Relaxed crystal structures

La2SiCl2 (R-3m), relaxed in r2SCAN+D4:
{"group": "R-3m", "cell": {"a": 4.358, "c": 28.331}, "sites": [["La", "6c", 0, 0, 0.3941], ["Si", "3a", 0, 0, 0], ["Cl", "6c", 0, 0, 0.2175]]}

Ge2TeI2 (R-3m), relaxed in r2SCAN+D4:
{"group": "R-3m", "cell": {"a": 4.222, "c": 31.265}, "sites": [["Ge", "6c", 0, 0, 0.388], ["Te", "3a", 0, 0, 0], ["I", "6c", 0, 0, 0.2221]]}

Ge2SeI2 (R-3m), relaxed in r2SCAN+D4:
{"group": "R-3m", "cell": {"a": 4.111, "c": 30.722}, "sites": [["Ge", "6c", 0, 0, 0.3837], ["Se", "3a", 0, 0, 0], ["I", "6c", 0, 0, 0.2238]]}

La2CCl2 (R-3m), relaxed in r2SCAN+D4:
{"group": "R-3m", "cell": {"a": 4.01, "c": 28.466}, "sites": [["La", "6c", 0, 0, 0.3848], ["C", "3a", 0, 0, 0], ["Cl", "6c", 0, 0, 0.2193]]}

Ge2TeBr2 (R-3m), relaxed in r2SCAN+rVV10:
{"group": "R-3m", "cell": {"a": 4.096, "c": 29.052}, "sites": [["Ge", "6c", 0, 0, 0.3942], ["Te", "3a", 0, 0, 0], ["Br", "6c", 0, 0, 0.2187]]}
